Relaxed structures: amorphous Ti77Ta12Ge11 oxide

A learned potential made each cell by melting and quenching, and DFT then relaxed it at 0 K.

A cell of the glass, with its volume free (Ge4O68Ta4Ti25), relaxed in r2SCAN+rVV10:
101
Lattice="10.6415 0 0 0 10.6415 0 0 0 10.6415" pbc="T T T"
O 1.071 1.322 0.062
O 7.432 5.474 0.061
O 5.416 4.043 0.177
O 0.19 4.191 0.397
O 5.728 7.44 0.457
O 5.081 10.084 0.534
Ti 7.916 7.088 0.915
Ti 10.557 0.138 0.969
Ti 9.369 3.206 1.11
O 3.024 3.316 1.208
O 7.911 8.899 1.197
O 3.499 8.158 1.281
Ti 2.624 1.418 1.399
Ge 6.659 10.122 1.366
O 1.439 9.893 1.534
O 7.739 3.552 1.676
Ti 2.702 5.119 1.745
O 1.43 6.588 1.748
Ti 6.228 4.597 1.78
O 9.368 6.396 1.825
O 9.584 1.575 1.887
O 4.421 5.566 1.976
O 6.739 6.331 2.349
Ti 5.041 7.318 2.397
O 7.11 0.784 2.466
Ti 1.978 8.363 2.492
O 1.347 2.053 2.554
O 3.661 0.78 2.729
O 5.9 9.072 2.784
O 9.753 10.132 2.871
Ti 0.075 5.95 2.951
O 9.935 3.986 3.137
O 1.672 4.655 3.247
O 5.528 3.713 3.266
Ti 8.578 1.007 3.488
O 3.262 7.181 3.488
O 0.381 7.838 3.533
Ti 0.984 3.023 3.999
O 2.562 9.421 4.028
O 8.156 7.977 4.138
Ti 9.671 8.946 4.227
O 7.845 2.598 4.331
O 5.429 7.324 4.44
Ti 3.626 0.463 4.518
Ge 6.082 2.797 4.614
Ti 6.706 9.052 4.591
Ti 8.746 4.358 4.691
O 10.306 1.734 4.77
O 7.248 5.316 4.829
O 7.997 10.381 4.76
O 5.142 1.381 4.87
O 2.167 1.678 4.926
O 10.105 5.803 4.852
Ge 3.733 8.207 4.872
O 4.793 9.622 5.187
O 10.574 9.77 5.678
O 1.144 3.97 5.76
Ti 6.2 6.313 5.935
Ta 0.792 0.731 6.03
O 4.539 5.714 6.221
O 6.14 3.354 6.287
O 6.743 8.155 6.326
O 9.114 4.109 6.413
O 3.038 7.798 6.443
O 2.546 10.518 6.487
Ta 0.068 5.146 6.697
O 10.049 7.019 7.345
O 8.381 1.683 7.658
Ge 6.615 2.35 7.656
Ti 3.494 6.149 7.675
O 0.381 1.356 7.759
O 1.745 5.679 7.803
Ti 2.748 9.21 7.788
O 6.638 6.297 7.893
O 6.353 0.565 7.963
O 8.622 9.45 7.995
Ti 7.187 8.151 8.178
O 1.081 9.136 8.367
O 10.485 4.248 8.499
O 4.95 2.327 8.662
O 7.226 3.643 8.73
O 4.465 4.891 8.679
Ta 10.091 8.2 8.808
O 3.557 7.588 8.869
Ti 8.344 0.485 8.972
O 5.924 8.952 9.02
O 2.05 3.219 9.135
O 3.698 10.092 9.074
Ti 0.321 2.46 9.217
Ti 6.371 5.018 9.319
Ti 5.201 0.514 9.481
O 8.389 7.554 9.625
Ti 0.99 5.258 9.741
Ta 3.77 3.406 9.923
O 0.329 6.938 9.933
O 9.328 2.161 10.082
O 9.818 10.025 10.135
Ti 4.449 8.445 10.343
O 7.058 0.526 10.367
O 2.712 5.284 10.468
O 3.904 1.545 10.589

A cell of the glass, with its volume free (Ge3O66Ta4Ti25), relaxed in r2SCAN+rVV10:
98
Lattice="10.3 0 0 0 10.3 0 0 0 10.3" pbc="T T T"
Ge 4.031 6.232 0.202
O 1.053 2.806 0.276
O 7.827 5.605 0.365
O 5.215 9.812 0.422
O 8.764 8.116 0.454
O 1.124 9.62 0.478
O 5.017 4.81 0.641
O 5.758 7.457 0.66
Ti 1.649 1.097 0.771
Ti 0.241 8.002 0.871
Ti 5.278 1.286 1.011
Ti 1.082 4.707 1.139
Ti 8.59 2.71 1.349
Ti 8.378 10.01 1.273
O 7.163 1.285 1.386
Ti 7.4 7.08 1.38
O 3.334 1.065 1.453
O 0.837 6.466 1.537
O 9.647 1.197 1.712
Ti 4.226 8.478 1.944
O 9.764 4.114 1.958
O 3.734 6.712 1.973
Ti 5.692 4.265 2.192
O 7.205 8.901 2.198
O 4.888 2.608 2.414
O 7.429 3.634 2.442
O 9.94 9.195 2.438
O 2.309 4.409 2.46
O 6.718 5.986 2.799
O 8.93 6.872 2.894
O 2.732 9.013 2.862
O 5.069 0.2 2.987
O 1.498 1.361 2.996
Ti 3.454 1.442 3.345
Ti 8.639 5.04 3.364
Ti 10.108 0.9 3.617
O 5.193 8.05 3.599
O 4.966 4.768 3.798
Ti 6.394 9.627 3.939
Ti 3.103 4.849 4.028
Ti 9.086 8.392 3.988
O 8.252 10.202 3.98
O 9.187 2.329 4.285
O 10.121 4.946 4.405
O 3.317 2.979 4.51
Ti 5.726 6.489 4.485
O 1.525 7.158 4.543
Ti 2.189 8.887 4.586
O 7.306 8.001 4.789
O 0.352 9.736 4.849
O 3.125 0.451 4.884
O 7.674 4.693 4.934
O 3.993 6.222 5.207
Ge 0.574 6.045 5.548
O 9.418 7.279 5.541
O 1.995 4.681 5.563
O 5.813 10.101 5.631
O 3.488 8.576 5.807
Ta 8.237 3.028 5.895
O 1.018 1.76 5.972
O 6.443 2.799 6.296
Ta 2.444 2.898 6.359
O 6.061 6.661 6.395
Ti 4.2 10.14 6.399
O 8.534 1.189 6.618
Ti 0.108 0.247 6.814
Ta 7.819 7.608 6.766
O 3.839 1.717 7.066
Ti 4.248 6.035 7.115
O 0.313 5.866 7.234
O 8.975 9.167 7.166
O 4.146 4.186 7.272
O 9.108 3.665 7.445
O 1.464 9.546 7.411
O 2.674 6.63 7.64
Ta 5.41 2.773 8.018
O 1.644 3.5 7.96
O 8.232 6.328 7.986
Ti 7.777 0.139 8.082
O 6.221 1.016 8.099
O 6.738 8.711 8.096
O 4.045 9.372 8.183
O 10.277 1.229 8.417
O 6.597 4.139 8.579
Ge 1.295 6.052 8.684
Ti 0.147 2.962 8.863
O 4.906 6.641 8.856
Ti 8.202 4.841 9.088
Ti 2.235 9.275 9.111
Ti 5.255 8.548 9.319
O 0.902 7.672 9.38
O 2.456 0.744 9.451
O 0.041 4.977 9.571
O 8.307 0.069 9.782
O 5.007 2.33 9.864
O 8.671 3.05 9.896
O 2.477 5.396 10.009
O 3.433 8.128 10.288

A cell of the glass, with its volume free (Ge4O68Ta4Ti25), relaxed in r2SCAN+rVV10:
101
Lattice="10.9102 0 0 0 10.9102 0 0 0 10.9102" pbc="T T T"
O 7.517 2.903 0.022
O 2.981 10.687 0.006
O 1.444 3.946 0.069
O 0.89 6.59 0.113
O 5.623 0.653 0.442
Ge 3.949 1.144 0.479
Ti 9.8 10.402 0.459
Ge 7.23 1.259 0.635
Ti 8.398 4.337 0.849
O 3.501 6.012 0.815
Ti 1.843 5.319 1.209
Ti 8.192 7.647 1.289
O 7.216 5.578 1.434
O 10.435 0.785 1.515
O 9.305 9.085 1.517
Ti 5.327 5.73 1.559
O 1.825 8.711 1.558
O 5.167 3.913 1.865
O 9.532 3.522 2.019
O 6.718 8.356 1.996
O 3.657 1.55 2.156
O 9.296 6.489 2.229
O 7.851 1.302 2.311
O 2.643 4.063 2.514
O 0.753 5.555 2.705
Ti 9.748 1.944 2.775
O 5.043 6.73 3
Ti 4.263 3.014 3.116
Ta 1.985 8.853 3.435
O 3.843 9.33 3.376
Ta 5.563 8.547 3.519
O 0.498 2.32 3.629
O 6.321 10.334 3.623
Ti 10.18 6.515 3.731
O 1.101 10.622 3.738
Ti 1.267 4.021 3.768
O 0.024 8.282 3.772
O 2.503 7.099 3.998
O 5.935 2.27 4.075
Ta 7.258 0.854 4.325
O 9.004 10.564 4.38
O 8.859 2.181 4.511
O 4.582 4.385 4.547
O 7.75 4.508 4.501
O 10.421 4.712 4.624
O 2.712 2.738 4.686
Ti 1.589 1.113 4.876
O 8.982 7.027 5.016
Ti 10.486 9.834 4.982
O 5.993 8.031 5.244
Ti 6.276 3.983 5.344
O 1.901 4.946 5.296
Ge 9.074 3.774 5.545
O 1.743 8.94 5.528
O 3.033 0.333 5.618
Ti 2.322 7.058 5.799
O 0.279 0.532 6.035
Ge 3.444 4.017 5.978
O 6.674 0.612 6.106
O 6.158 5.431 6.428
O 10.572 3.026 6.453
O 3.706 5.85 6.529
O 0.624 6.642 6.486
O 4.801 2.923 6.635
O 3.733 8.213 6.625
O 10.048 8.948 6.562
O 7.659 3.212 6.678
Ti 5.307 6.966 6.65
Ti 0.543 4.754 6.774
Ti 9.303 7.074 6.791
O 9.494 5.187 6.945
Ti 3.008 9.887 6.883
Ti 5.414 1.258 7.284
O 2.239 3.586 7.279
O 7.703 7.32 7.616
Ti 10.546 1.62 7.84
O 4.346 10.816 7.803
O 1.638 9.743 8.12
Ti 10.801 9.356 8.296
O 9.895 10.89 8.371
O 5.287 7.171 8.497
Ti 7.612 3.169 8.585
O 10.284 7.505 8.642
O 6.377 1.828 8.69
O 9.28 2.568 8.747
O 0.723 4.899 8.659
O 1.053 1.951 8.859
O 7.183 4.894 9.103
O 3.459 4.958 9.211
Ti 7.002 6.671 9.234
Ta 2.249 3.447 9.33
Ti 10.707 6.085 9.748
O 2.932 7.988 9.798
Ti 4.016 6.545 9.855
O 3.568 2.34 10.145
O 0.206 9.545 10.292
O 8.157 7.502 10.394
O 9.464 5.029 10.53
O 8.256 0.15 10.682
Ti 2.005 9.211 10.734
O 5.642 6.574 10.755

A cell of the glass, with its volume free (Ge3O68Ta4Ti26), relaxed in r2SCAN+rVV10:
101
Lattice="10.5533 0 0 0 10.5533 0 0 0 10.5533" pbc="T T T"
O 5.579 1.378 0.548
O 4.95 3.882 0.479
O 7.957 10.19 0.593
O 9.904 4.486 0.695
Ti 7.619 1.414 0.843
Ti 8.094 8.266 1.044
O 1.638 8.409 1.043
Ta 0.049 2.432 1.092
O 0.765 0.698 1.24
O 4.369 6.11 1.221
O 3.839 10.121 1.306
Ti 6.325 5.851 1.369
O 8.137 6.283 1.376
Ti 2.754 6.997 1.635
O 6.36 7.892 1.635
Ti 9.849 5.898 1.925
O 9.806 7.924 1.877
O 8.873 2.371 2.025
Ti 5.189 2.702 1.96
O 6.936 4.136 1.971
O 3.613 2.036 2.117
O 1.281 5.909 2.118
Ti 0.509 9.639 2.077
O 1.034 3.173 2.484
O 6.648 1.503 2.638
O 3.668 7.799 2.931
Ti 3.317 0.332 2.962
O 9.706 10.075 3.227
O 9.38 4.753 3.282
O 5.871 6.173 3.304
Ti 5.455 8.193 3.301
O 1.825 9.91 3.275
O 3.433 4.746 3.384
Ti 1.67 4.551 3.548
O 7.208 9.436 3.507
Ta 7.849 3.588 3.597
O 4.738 10.011 3.813
O 5.715 3.366 3.903
Ti 6.769 0.453 4.247
Ge 4.991 4.946 4.193
O 3.284 1.57 4.434
O 8.11 1.951 4.611
O 8.452 7.372 4.633
Ti 9.018 9.105 4.588
O 0.976 5.931 4.686
O 1.467 3.512 5.107
O 7.562 4.765 5.143
O 5.489 7.995 5.087
O 0.464 0.987 5.505
O 0.161 8.835 5.499
O 2.934 8.031 5.578
O 8.158 10.344 5.681
O 5.667 0.506 5.761
Ti 2.324 1.856 5.827
O 4.78 5.289 5.834
Ti 4.404 9.279 5.802
Ge 8.181 6.241 5.944
Ti 1.4 7.32 5.914
Ti 9.318 1.505 6.127
O 9.691 3.244 6.201
Ti 0.427 4.6 6.283
O 2.771 10.449 6.283
O 9.829 6.021 6.576
Ti 1.002 10.129 6.774
O 2.103 5.795 6.899
O 3.195 3.069 6.985
Ti 3.734 5.055 7.254
O 7.24 6.868 7.279
Ti 6.507 0.125 7.401
O 5.378 9.123 7.351
O 7.845 1.752 7.488
O 9.932 0.185 7.64
O 1.205 8.361 7.671
O 1.531 1.31 7.791
O 0.841 4.043 8.001
O 5.884 3.683 8.128
O 4.515 6.434 8.227
Ge 7.573 3.243 8.407
O 7.67 9.625 8.382
O 8.767 4.465 8.613
O 5.498 0.888 8.684
Ti 2.193 2.671 8.666
Ti 6.534 7.734 8.759
O 3.537 4.216 9.068
Ti 9.152 10.377 9.292
Ti 10.387 4.746 9.436
O 2.756 9.529 9.377
Ti 5.108 2.71 9.576
O 0.25 6.49 9.575
Ta 1.387 8.117 9.591
O 3.448 1.696 9.691
O 5.424 8.873 9.85
Ti 4.3 5.696 9.928
O 8.028 7.808 9.894
O 7.141 2.694 10.033
O 6.174 6.136 10.039
O 10.421 9.302 9.975
O 1.021 3.157 10.148
O 2.758 6.811 10.15
Ta 4.298 10.347 10.081
O 9.301 1.483 10.196

A cell of the glass, with its volume free (Ge4O68Ta4Ti25), relaxed in r2SCAN+rVV10:
101
Lattice="10.5295 0 0 0 10.5295 0 0 0 10.5295" pbc="T T T"
O 6.809 8.259 0.01
O 1.836 7.924 0.115
Ta 9.702 0.375 0.177
Ti 3.58 6.814 0.205
O 10.469 6.188 0.313
O 4.093 8.68 0.364
O 7.834 1.902 0.735
O 7.473 4.586 0.71
O 9.623 8.748 0.687
Ge 8.841 3.407 0.921
O 5.299 6.609 0.863
O 10.277 2.088 0.961
O 5.88 0.434 1.083
O 0.891 10.494 1.057
Ge 1.251 5.486 1.308
O 3.12 0.319 1.374
Ti 5.703 8.453 1.517
Ti 1.551 1.784 1.668
O 4.92 4.12 1.711
O 1.66 3.808 1.827
Ti 6.296 5.288 1.807
O 2.93 6.053 1.878
O 9.054 0.232 2.159
Ti 7.152 0.795 2.378
Ti 8.946 8.592 2.41
O 9.362 3.988 2.495
O 7.143 9.321 2.466
O 3.157 2.186 2.745
Ti 3.471 3.985 2.75
O 0.562 6.253 2.832
O 8.28 6.974 2.753
O 4.398 9.118 2.868
Ti 3.926 0.39 3.086
O 5.768 7.195 3.13
O 0.79 1.352 3.358
O 7.369 2.455 3.355
O 6.939 4.936 3.524
O 5.6 0.892 3.67
O 10.247 9.055 3.655
Ge 10.037 0.263 3.907
Ti 8.455 3.883 4.057
Ge 1.723 6.363 4.097
O 4.696 3.452 4.315
O 2.881 5.035 4.252
Ti 7.314 6.696 4.378
Ti 4.616 8.001 4.429
O 2.905 0.113 4.53
O 8.295 0.385 4.484
O 2.73 7.727 4.635
Ti 6.055 2.258 4.971
O 10.189 3.756 5.021
O 7.856 8.253 5.116
O 8.527 5.593 5.304
O 5.45 9.312 5.397
O 2.33 2.901 5.513
O 5.553 6.653 5.473
O 0.049 0.699 5.637
O 0.795 6.435 5.635
Ti 1.908 1.198 5.66
O 7.559 3.087 5.678
Ti 7.525 9.915 5.762
Ti 3.707 4.033 5.881
Ti 10.08 5.016 6.181
O 6.237 0.757 6.311
O 5.289 3.207 6.592
O 3.382 5.764 6.695
Ti 1.964 7.791 6.654
O 3.651 0.952 6.83
O 1.137 9.317 6.802
O 3.738 8.39 7.002
Ta 4.821 10.03 7.186
O 8.699 9.99 7.197
Ti 6.967 3.685 7.429
Ti 5.195 6.682 7.384
O 8.915 4.069 7.476
Ti 10.447 0.061 7.563
O 1.321 1.481 7.555
O 6.234 8.204 7.643
O 0.797 4.474 7.681
O 6.332 5.377 7.818
O 3.181 3.623 7.956
O 1.348 7.014 8.208
Ti 2.414 5.342 8.384
Ti 10.165 3.23 8.511
Ta 3.077 1.859 8.701
O 5.913 10.316 8.728
O 7.115 2.521 8.752
O 8.974 7.707 8.807
O 9.802 1.414 8.923
O 3.216 10.31 8.909
O 4.028 6.457 8.956
Ti 7.473 8.777 9.01
O 0.404 9.745 9.306
O 4.731 1.934 9.587
Ti 10.465 7.675 9.843
Ti 6.405 1.211 9.914
O 8.036 10.381 9.874
O 9.749 3.961 10.019
O 2.004 1.961 10.185
O 2.264 5.276 10.196
Ta 2.405 9.733 10.518

A cell of the glass, with its volume free (Ge3O66Ta4Ti25), relaxed in r2SCAN+rVV10:
98
Lattice="10.4402 0 0 0 10.4402 0 0 0 10.4402" pbc="T T T"
O 8.075 4.403 0.018
O 2.174 6.442 0.293
Ti 4.05 7.216 0.441
Ti 0.931 8.002 0.438
O 10.343 9.627 0.431
O 10.099 2.238 0.454
Ge 6.561 3.578 0.499
O 6.98 6.666 0.706
O 9.872 6.976 0.678
O 2.833 8.831 0.674
O 2.548 1.478 0.859
O 7.229 2.039 0.991
O 8.052 9.938 1.348
Ti 3.566 10.395 1.315
Ti 1.127 2.452 1.586
O 1.019 4.233 1.949
O 5.902 4.427 1.872
O 5.286 9.951 1.859
O 4.503 6.835 2.194
Ti 6.781 0.944 2.344
Ti 9.746 9.731 2.272
O 4.984 1.934 2.419
O 0.912 8.304 2.395
Ti 6.528 6.372 2.466
O 0.537 0.618 2.591
O 8.107 5.662 2.876
O 3.133 10.214 3.193
O 6.579 8.123 3.257
O 8.574 0.47 3.371
O 1.778 2.435 3.425
Ti 5.345 3.292 3.484
O 3.531 4.361 3.476
O 7.073 2.466 3.664
Ti 1.643 4.294 3.672
O 9.327 8.494 3.716
Ti 4.911 9.353 3.669
O 0.046 5.799 3.826
O 9.571 3.314 3.946
O 5.816 5.355 4.112
Ti 4.173 6.036 4.149
Ti 0.709 7.584 4.07
O 6.32 10.41 4.067
Ti 1.606 0.536 4.18
Ge 9.002 4.956 4.16
O 2.235 6.426 4.271
Ti 7.749 9.15 4.438
Ti 8.675 1.847 4.659
O 4.454 7.872 4.752
O 1.171 9.265 5.019
O 4.868 2.594 5.244
O 0.055 1.356 5.385
O 4.453 10.133 5.472
O 2.494 1.364 5.613
O 1.413 4.179 5.616
O 7.447 7.794 5.604
O 8.143 0.158 5.842
O 8.313 5.104 5.76
O 3.857 5.59 6.025
O 0.536 6.946 6.1
O 7.901 2.552 6.231
Ti 1.955 5.753 6.244
Ta 4.287 1.358 6.471
Ti 4.317 8.528 6.578
Ti 1.083 1.727 6.877
O 2.704 7.848 6.925
O 9.378 8.495 7.148
Ti 7.589 4.236 7.194
Ta 0.84 8.64 7.202
O 5.834 4.406 7.41
O 5.482 7.217 7.43
O 1.185 0.033 7.521
Ta 7.65 7.76 7.465
Ta 7.69 0.973 7.552
O 5.803 1.432 7.618
O 6.69 9.443 7.575
Ti 4.568 5.632 7.828
O 4.076 9.928 7.799
O 3.148 2.166 7.943
O 0.25 2.8 8.072
O 2.469 5.331 8.082
O 7.947 5.953 8.237
O 9.231 0.43 8.529
O 8.027 2.865 8.531
O 0.935 8.051 8.97
Ti 5.425 9.936 9.109
O 8.208 8.179 9.406
O 7.046 0.358 9.523
Ti 9.612 3.243 9.506
O 10.368 4.999 9.509
O 4.494 5.945 9.641
Ge 1.684 5.119 9.667
Ti 3.605 2.35 9.752
O 5.152 3.272 9.893
O 5.16 8.445 10.023
Ti 8.625 9.868 10.002
O 4.397 0.677 10.12
Ti 8.459 6.296 10.209
O 2.23 3.57 10.255
